Relaxed structures from a DFT study of Bi on Si's site at the 30° Shockley partial in Si (Fd-3m)

They can include metastable forms and reference structures, such as a clean host or a free molecule. Learned potentials proposed many of the starting structures, and made any amorphous part.

The defect in the dipole's cell (BiSi575, net moment 1 μB), relaxed in r2SCAN:
576
Lattice="20.5541 -18.8822 0.9265 19.5229 18.8822 -0.7957 0 0 15.3992" pbc="T T T"
Si 11.999 9.017 -0.312
Si 27.566 9.826 -0.266
Si 25.378 6.678 -0.182
Si 25.36 9.025 -0.187
Si 14.238 9.802 -0.196
Si 14.269 12.169 -0.171
Si 21.016 2.742 -0.053
Si 16.551 3.53 -0.086
Si 23.222 3.533 -0.081
Si 16.501 5.886 -0.15
Si 23.17 5.886 -0.13
Si 18.725 6.667 -0.124
Si 18.708 9.023 -0.136
Si 20.931 9.807 -0.134
Si 20.941 12.164 -0.102
Si 16.51 12.951 -0.107
Si 23.16 12.951 -0.13
Si 23.198 15.306 -0.062
Si 16.577 15.31 -0.029
Si 18.815 16.106 -0.008
Si 12.381 -0.414 0.141
Si 14.553 0.385 0.068
Si 21.116 0.388 0.054
Si 25.744 -2.74 0.241
Bi 30.365 -3.434 0.345
Si 12.423 -2.78 0.266
Si 28.048 -6.711 0.405
Si 10.289 -6.035 0.436
Si 10.285 -3.727 0.438
Si 30.324 -6.107 0.537
Si 8.049 -6.725 0.556
Si 5.881 -2.773 0.674
Si 32.889 -2.645 0.901
Si 5.954 -0.393 0.852
Si 3.79 0.408 0.944
Si 39.556 -0.408 1.072
Si 37.366 0.399 1.126
Si 4.065 2.762 1.165
Si 6.334 3.526 1.246
Si 32.874 -0.319 1.306
Si 6.377 5.889 1.322
Si 33.117 3.61 1.435
Si 33.133 5.949 1.479
Si 8.627 6.638 1.523
Si 30.908 2.869 1.647
Si 28.699 6.719 1.604
Si 28.688 9.057 1.629
Si 10.889 9.796 1.604
Si 9.188 -0.626 1.719
Si 10.951 2.691 1.682
Si 13.139 5.872 1.685
Si 26.501 5.904 1.729
Si 15.361 9.026 1.743
Si 24.252 9.803 1.748
Si 24.345 2.748 1.842
Si 13.176 3.51 1.763
Si 26.541 3.553 1.776
Si 19.841 5.881 1.809
Si 15.369 6.664 1.761
Si 22.058 6.666 1.796
Si 22.037 9.019 1.787
Si 17.592 9.808 1.787
Si 17.613 12.167 1.821
Si 24.255 12.151 1.776
Si 19.841 12.954 1.834
Si 28.816 -0.341 1.938
Si 24.472 0.394 1.929
Si 17.679 2.742 1.861
Si 19.895 3.527 1.863
Si 19.898 15.31 1.91
Si 22.12 16.108 1.888
Si 15.597 -0.403 2.041
Si 22.268 -0.399 1.969
Si 11.248 0.365 2.038
Si 17.801 0.39 2.001
Si 17.965 -16.113 2.098
Si 20.191 -15.319 2.081
Si 20.173 -3.537 2.109
Si 15.725 -2.756 2.127
Si 22.387 -2.752 2.112
Si 20.24 -12.962 2.152
Si 15.822 -12.157 2.205
Si 22.47 -12.18 2.169
Si 15.822 -9.808 2.229
Si 22.485 -9.82 2.197
Si 18.038 -9.027 2.192
Si 24.718 -9.045 2.245
Si 18.015 -6.675 2.179
Si 24.705 -6.68 2.221
Si 13.571 -5.907 2.243
Si 20.232 -5.891 2.168
Si 13.527 -3.554 2.192
Si 26.864 -3.533 2.217
Si 11.387 -9.064 2.348
Si 26.937 -5.896 2.305
Si 9.171 -2.885 2.329
Si 30.899 0.607 2.266
Si 29.201 -9.863 2.407
Si 11.375 -6.727 2.371
Si 31.475 -6.716 2.516
Si 6.943 -5.956 2.5
Si 6.963 -3.618 2.549
Si 29.031 -2.635 2.451
Si 33.718 -5.923 2.678
Si 7.258 0.363 2.7
Si 33.832 -3.563 2.818
Si 36.073 -2.777 2.856
Si 2.72 -0.406 2.863
Si 0.53 0.4 2.917
Si 36.305 -0.415 3.053
Si 34.153 0.416 3.159
Si 7.479 2.703 3.154
Si 34.209 2.789 3.318
Si 32.027 6.719 3.423
Si 9.75 3.427 3.54
Si 29.79 3.718 3.536
Si 9.755 5.816 3.482
Si 29.787 6.026 3.539
Si 11.995 6.627 3.591
Si 12.006 9.001 3.554
Si 27.581 9.811 3.582
Si 14.318 2.731 3.729
Si 27.642 2.792 3.708
Si 16.495 5.881 3.702
Si 23.18 5.885 3.717
Si 18.72 6.665 3.726
Si 25.389 6.68 3.664
Si 18.708 9.022 3.714
Si 25.367 9.029 3.661
Si 14.238 9.802 3.661
Si 20.931 9.809 3.716
Si 14.264 12.171 3.693
Si 20.948 12.165 3.747
Si 23.169 12.954 3.718
Si 27.685 0.43 3.835
Si 21.024 2.743 3.795
Si 16.543 3.524 3.765
Si 23.231 3.531 3.767
Si 16.506 12.949 3.753
Si 23.22 15.311 3.784
Si 18.954 -0.397 3.916
Si 25.521 -0.396 3.9
Si 14.44 0.382 3.949
Si 21.157 0.39 3.892
Si 16.589 15.307 3.852
Si 18.816 16.107 3.859
Si 21.277 -16.115 3.999
Si 16.893 -15.304 4.049
Si 23.52 -15.322 4.024
Si 19.053 -2.751 4.023
Si 12.227 -0.431 4.048
Si 16.922 -12.95 4.113
Si 23.577 -12.963 4.097
Si 19.14 -12.169 4.087
Si 19.146 -9.813 4.115
Si 21.369 -9.033 4.119
Si 21.349 -6.677 4.102
Si 16.903 -5.894 4.105
Si 23.573 -5.898 4.131
Si 16.847 -3.542 4.051
Si 23.506 -3.542 4.064
Si 12.415 -2.777 4.122
Si 25.721 -2.746 4.105
Si 25.82 -12.19 4.163
Si 12.508 -9.833 4.243
Si 25.844 -9.823 4.184
Si 14.713 -9.029 4.164
Si 14.693 -6.681 4.155
Si 28.086 -9.046 4.302
Si 28.093 -6.667 4.255
Si 10.245 -5.915 4.293
Si 10.226 -3.554 4.3
Si 30.36 -3.458 4.31
Si 8.046 -6.725 4.407
Si 30.331 -5.849 4.364
Si 5.922 -2.792 4.516
Si 6.134 -0.43 4.639
Si 32.646 -2.726 4.679
Si 3.927 0.392 4.749
Si 30.937 0.611 4.718
Si 32.993 -0.393 5.035
Si 39.503 -0.406 4.966
Si 37.312 0.4 5.034
Si 4.085 2.756 5.005
Si 6.348 3.518 5.079
Si 6.387 5.886 5.162
Si 33.131 3.621 5.26
Si 33.138 5.957 5.326
Si 30.931 2.866 5.367
Si 8.634 6.642 5.366
Si 10.878 9.834 5.437
Si 10.924 2.675 5.548
Si 13.132 5.856 5.543
Si 28.695 6.724 5.501
Si 28.687 9.06 5.502
Si 13.162 3.491 5.621
Si 26.532 3.562 5.631
Si 26.494 5.911 5.589
Si 15.363 6.655 5.613
Si 22.059 6.666 5.641
Si 15.361 9.018 5.594
Si 22.037 9.018 5.634
Si 17.593 9.801 5.639
Si 24.251 9.804 5.595
Si 24.25 12.15 5.629
Si 28.98 -0.355 5.675
Si 17.682 2.744 5.706
Si 24.339 2.749 5.701
Si 19.896 3.529 5.708
Si 19.843 5.882 5.655
Si 17.617 12.161 5.671
Si 19.846 12.951 5.683
Si 22.136 16.108 5.733
Si 15.631 -0.405 5.844
Si 22.243 -0.4 5.848
Si 17.825 0.392 5.82
Si 24.439 0.394 5.821
Si 19.912 15.308 5.76
Si 20.187 -15.316 5.939
Si 17.959 -16.112 5.96
Si 20.238 -12.959 6.006
Si 22.468 -12.173 6.022
Si 22.488 -9.814 6.047
Si 18.038 -9.026 6.044
Si 18.013 -6.674 6.033
Si 20.229 -5.892 6.021
Si 13.532 -3.558 6.04
Si 20.166 -3.538 5.963
Si 15.727 -2.758 5.966
Si 22.378 -2.753 5.968
Si 11.092 0.345 5.989
Si 15.826 -12.153 6.051
Si 15.822 -9.805 6.08
Si 24.722 -9.035 6.096
Si 24.714 -6.671 6.07
Si 13.576 -5.91 6.085
Si 26.948 -5.88 6.146
Si 26.914 -3.513 6.051
Si 29.152 -2.687 6.135
Si 11.387 -9.067 6.173
Si 11.379 -6.731 6.172
Si 29.204 -9.857 6.253
Si 31.448 -6.663 6.329
Si 9.147 -2.874 6.307
Si 6.938 -5.958 6.355
Si 6.948 -3.622 6.427
Si 33.693 -5.899 6.53
Si 33.739 -3.53 6.623
Si 36.004 -2.765 6.69
Si 2.784 -0.404 6.662
Si 0.592 0.4 6.73
Si 7.094 0.393 6.654
Si 36.159 -0.399 6.941
Si 9.144 -0.623 6.964
Si 7.451 2.723 7.024
Si 33.951 0.423 7.051
Si 34.159 2.786 7.168
Si 9.748 5.826 7.334
Si 32.028 6.721 7.272
Si 9.735 3.438 7.395
Si 29.846 3.55 7.37
Si 29.828 5.91 7.381
Si 11.987 6.644 7.434
Si 11.995 9.024 7.387
Si 27.566 9.827 7.432
Si 27.653 2.775 7.542
Si 25.374 6.687 7.513
Si 25.358 9.031 7.51
Si 14.234 9.808 7.504
Si 14.26 12.177 7.53
Si 27.843 0.428 7.614
Si 14.335 2.726 7.575
Si 21.012 2.743 7.645
Si 16.551 3.528 7.614
Si 23.219 3.535 7.616
Si 16.502 5.884 7.551
Si 23.168 5.887 7.568
Si 18.726 6.665 7.576
Si 18.711 9.021 7.565
Si 20.933 9.806 7.566
Si 20.944 12.162 7.599
Si 16.502 12.952 7.592
Si 23.162 12.95 7.57
Si 23.206 15.305 7.64
Si 25.631 -0.393 7.717
Si 21.111 0.39 7.75
Si 16.563 15.312 7.671
Si 18.807 16.107 7.692
Si 21.293 -16.114 7.843
Si 12.382 -0.415 7.841
Si 18.909 -0.399 7.776
Si 14.554 0.382 7.768
Si 16.863 -15.315 7.902
Si 23.533 -15.323 7.865
Si 23.583 -12.964 7.941
Si 19.132 -12.173 7.938
Si 16.832 -3.54 7.902
Si 23.524 -3.536 7.904
Si 19.035 -2.752 7.872
Si 25.751 -2.745 7.936
Si 16.909 -12.958 7.964
Si 25.826 -12.194 8.007
Si 19.145 -9.817 7.964
Si 25.846 -9.825 8.031
Si 14.706 -9.033 8.015
Si 21.369 -9.033 7.969
Si 14.681 -6.684 8.008
Si 21.353 -6.676 7.95
Si 16.891 -5.893 7.956
Si 23.579 -5.893 7.977
Si 12.424 -2.781 7.966
Si 12.492 -9.816 8.095
Si 28.086 -9.043 8.149
Si 28.089 -6.662 8.102
Si 10.289 -6.035 8.135
Si 10.286 -3.727 8.137
Si 30.33 -3.444 8.132
Si 30.323 -5.837 8.212
Si 8.05 -6.724 8.255
Si 5.887 -2.773 8.374
Si 32.6 -2.716 8.544
Si 5.956 -0.393 8.552
Si 3.793 0.41 8.645
Si 39.553 -0.407 8.773
Si 37.362 0.398 8.828
Si 4.068 2.764 8.865
Si 6.336 3.529 8.945
Si 32.821 -0.373 8.986
Si 6.379 5.893 9.02
Si 33.114 3.612 9.133
Si 33.132 5.95 9.178
Si 8.628 6.644 9.22
Si 30.903 2.882 9.342
Si 28.697 6.723 9.302
Si 28.687 9.06 9.328
Si 10.877 9.835 9.284
Si 9.189 -0.626 9.419
Si 10.952 2.69 9.381
Si 13.141 5.868 9.379
Si 26.496 5.917 9.422
Si 15.36 9.029 9.44
Si 24.253 9.804 9.449
Si 24.341 2.751 9.538
Si 13.177 3.507 9.461
Si 26.531 3.57 9.459
Si 19.842 5.881 9.509
Si 15.368 6.665 9.46
Si 22.058 6.666 9.496
Si 22.038 9.018 9.487
Si 17.592 9.807 9.485
Si 17.61 12.167 9.517
Si 24.256 12.151 9.477
Si 19.84 12.953 9.532
Si 28.822 -0.365 9.622
Si 24.464 0.396 9.619
Si 17.679 2.742 9.561
Si 19.894 3.527 9.563
Si 19.901 15.31 9.602
Si 22.123 16.108 9.584
Si 15.597 -0.404 9.742
Si 22.261 -0.397 9.663
Si 11.249 0.364 9.738
Si 17.801 0.389 9.7
Si 17.964 -16.115 9.798
Si 20.191 -15.319 9.781
Si 20.161 -3.538 9.8
Si 15.724 -2.757 9.828
Si 22.37 -2.75 9.796
Si 20.24 -12.962 9.852
Si 15.821 -12.156 9.904
Si 22.47 -12.179 9.868
Si 15.82 -9.808 9.929
Si 22.486 -9.82 9.896
Si 18.036 -9.027 9.891
Si 24.718 -9.041 9.943
Si 18.013 -6.675 9.878
Si 24.705 -6.679 9.919
Si 13.571 -5.906 9.943
Si 20.229 -5.892 9.866
Si 13.526 -3.554 9.893
Si 26.891 -3.527 9.9
Si 30.886 0.622 9.947
Si 11.386 -9.062 10.047
Si 26.935 -5.89 9.994
Si 9.174 -2.885 10.03
Si 29.114 -2.696 9.966
Si 29.202 -9.855 10.102
Si 11.375 -6.725 10.071
Si 31.45 -6.661 10.172
Si 6.945 -5.956 10.201
Si 6.967 -3.618 10.249
Si 33.698 -5.904 10.373
Si 7.26 0.364 10.4
Si 33.743 -3.539 10.457
Si 36.015 -2.773 10.53
Si 2.72 -0.406 10.562
Si 0.53 0.4 10.615
Si 36.287 -0.417 10.746
Si 34.12 0.384 10.838
Si 7.48 2.703 10.853
Si 34.196 2.767 11.009
Si 32.026 6.722 11.121
Si 9.75 3.428 11.237
Si 29.786 3.725 11.232
Si 9.755 5.818 11.177
Si 29.785 6.032 11.237
Si 12.002 9.006 11.226
Si 11.994 6.63 11.276
Si 27.582 9.811 11.283
Si 14.319 2.731 11.428
Si 27.63 2.813 11.382
Si 16.495 5.881 11.4
Si 23.18 5.886 11.417
Si 18.72 6.665 11.426
Si 25.389 6.681 11.364
Si 18.707 9.022 11.412
Si 25.367 9.029 11.362
Si 14.234 9.81 11.355
Si 20.931 9.808 11.415
Si 14.254 12.182 11.384
Si 20.947 12.165 11.445
Si 16.5 12.952 11.446
Si 23.169 12.953 11.417
Si 27.655 0.46 11.479
Si 21.024 2.743 11.494
Si 16.544 3.524 11.465
Si 23.23 3.532 11.465
Si 16.575 15.312 11.514
Si 23.22 15.31 11.483
Si 18.808 16.107 11.539
Si 18.954 -0.397 11.615
Si 25.504 -0.392 11.59
Si 14.441 0.382 11.649
Si 21.156 0.391 11.59
Si 21.278 -16.115 11.698
Si 16.881 -15.314 11.745
Si 23.52 -15.322 11.723
Si 23.483 -3.544 11.739
Si 19.053 -2.751 11.722
Si 12.228 -0.431 11.748
Si 16.916 -12.958 11.811
Si 23.576 -12.963 11.796
Si 19.136 -12.173 11.785
Si 19.142 -9.817 11.813
Si 21.366 -9.036 11.816
Si 21.345 -6.68 11.8
Si 16.903 -5.894 11.805
Si 23.569 -5.9 11.826
Si 16.847 -3.542 11.751
Si 12.417 -2.777 11.824
Si 25.689 -2.746 11.758
Si 25.819 -12.19 11.862
Si 12.508 -9.83 11.943
Si 25.842 -9.823 11.882
Si 14.713 -9.028 11.864
Si 14.693 -6.68 11.855
Si 28.087 -6.667 11.945
Si 30.342 -3.453 11.926
Si 28.083 -9.046 11.998
Si 10.245 -5.915 11.993
Si 10.227 -3.554 12.002
Si 8.047 -6.725 12.108
Si 30.323 -5.845 12.059
Si 5.923 -2.792 12.216
Si 6.135 -0.43 12.338
Si 32.624 -2.728 12.382
Si 3.927 0.391 12.447
Si 30.928 0.623 12.397
Si 32.973 -0.396 12.736
Si 39.497 -0.407 12.659
Si 37.305 0.398 12.725
Si 4.084 2.754 12.704
Si 6.348 3.516 12.778
Si 6.385 5.883 12.861
Si 33.128 3.621 12.95
Si 33.137 5.956 13.022
Si 30.926 2.871 13.063
Si 8.632 6.638 13.064
Si 10.886 9.806 13.121
Si 10.924 2.677 13.246
Si 13.13 5.861 13.236
Si 28.695 6.723 13.203
Si 28.687 9.059 13.204
Si 28.926 -0.27 13.32
Si 13.161 3.495 13.317
Si 26.533 3.559 13.326
Si 26.495 5.909 13.287
Si 15.362 6.657 13.31
Si 22.06 6.666 13.342
Si 15.359 9.02 13.288
Si 22.037 9.018 13.335
Si 17.591 9.804 13.335
Si 24.251 9.801 13.297
Si 24.25 12.148 13.33
Si 17.684 2.744 13.406
Si 24.339 2.751 13.4
Si 19.898 3.528 13.409
Si 19.844 5.882 13.355
Si 17.615 12.163 13.364
Si 19.844 12.952 13.379
Si 19.903 15.309 13.448
Si 22.129 16.108 13.427
Si 28.95 -2.586 13.549
Si 15.632 -0.404 13.546
Si 22.241 -0.4 13.546
Si 17.827 0.391 13.521
Si 24.435 0.397 13.519
Si 20.184 -15.318 13.637
Si 17.956 -16.114 13.655
Si 20.235 -12.961 13.704
Si 15.826 -12.153 13.749
Si 22.465 -12.176 13.721
Si 22.483 -9.817 13.745
Si 18.038 -9.026 13.743
Si 18.013 -6.674 13.733
Si 20.229 -5.892 13.72
Si 13.534 -3.558 13.741
Si 20.169 -3.538 13.661
Si 26.814 -3.526 13.708
Si 15.731 -2.757 13.669
Si 22.381 -2.752 13.662
Si 11.091 0.345 13.688
Si 15.822 -9.806 13.779
Si 24.716 -9.04 13.793
Si 24.705 -6.677 13.768
Si 13.576 -5.91 13.785
Si 26.94 -5.89 13.837
Si 29.201 -9.862 13.948
Si 11.387 -9.067 13.873
Si 11.379 -6.731 13.872
Si 31.464 -6.704 13.998
Si 9.146 -2.874 14.007
Si 6.937 -5.959 14.055
Si 6.946 -3.622 14.127
Si 33.696 -5.901 14.236
Si 33.79 -3.528 14.298
Si 36.039 -2.763 14.373
Si 2.781 -0.405 14.359
Si 0.587 0.397 14.425
Si 7.093 0.393 14.353
Si 36.161 -0.397 14.636
Si 9.143 -0.622 14.663
Si 33.958 0.439 14.736
Si 7.45 2.722 14.723
Si 34.161 2.798 14.861
Si 9.748 5.826 15.033
Si 32.028 6.718 14.971
Si 9.734 3.438 15.094
Si 29.849 3.543 15.074
Si 29.83 5.905 15.083
Si 11.988 6.639 15.133
Si 27.652 2.776 15.244
Si 27.832 0.43 15.315
Si 14.333 2.731 15.275
Si 25.624 -0.39 15.417
Si 21.288 -16.118 15.541
Si 18.913 -0.399 15.477
Si 16.866 -15.313 15.599
Si 23.528 -15.33 15.563
Si 23.576 -12.973 15.64
Si 19.133 -12.173 15.637
Si 16.838 -3.54 15.603
Si 23.521 -3.536 15.606
Si 19.045 -2.752 15.575
Si 16.91 -12.956 15.663
Si 25.817 -12.211 15.707
Si 19.146 -9.816 15.664
Si 25.829 -9.847 15.729
Si 14.707 -9.034 15.715
Si 21.37 -9.033 15.668
Si 14.682 -6.684 15.708
Si 21.353 -6.675 15.65
Si 16.893 -5.893 15.656
Si 23.58 -5.894 15.678
Si 12.493 -9.818 15.794
Si 28.066 -9.079 15.848
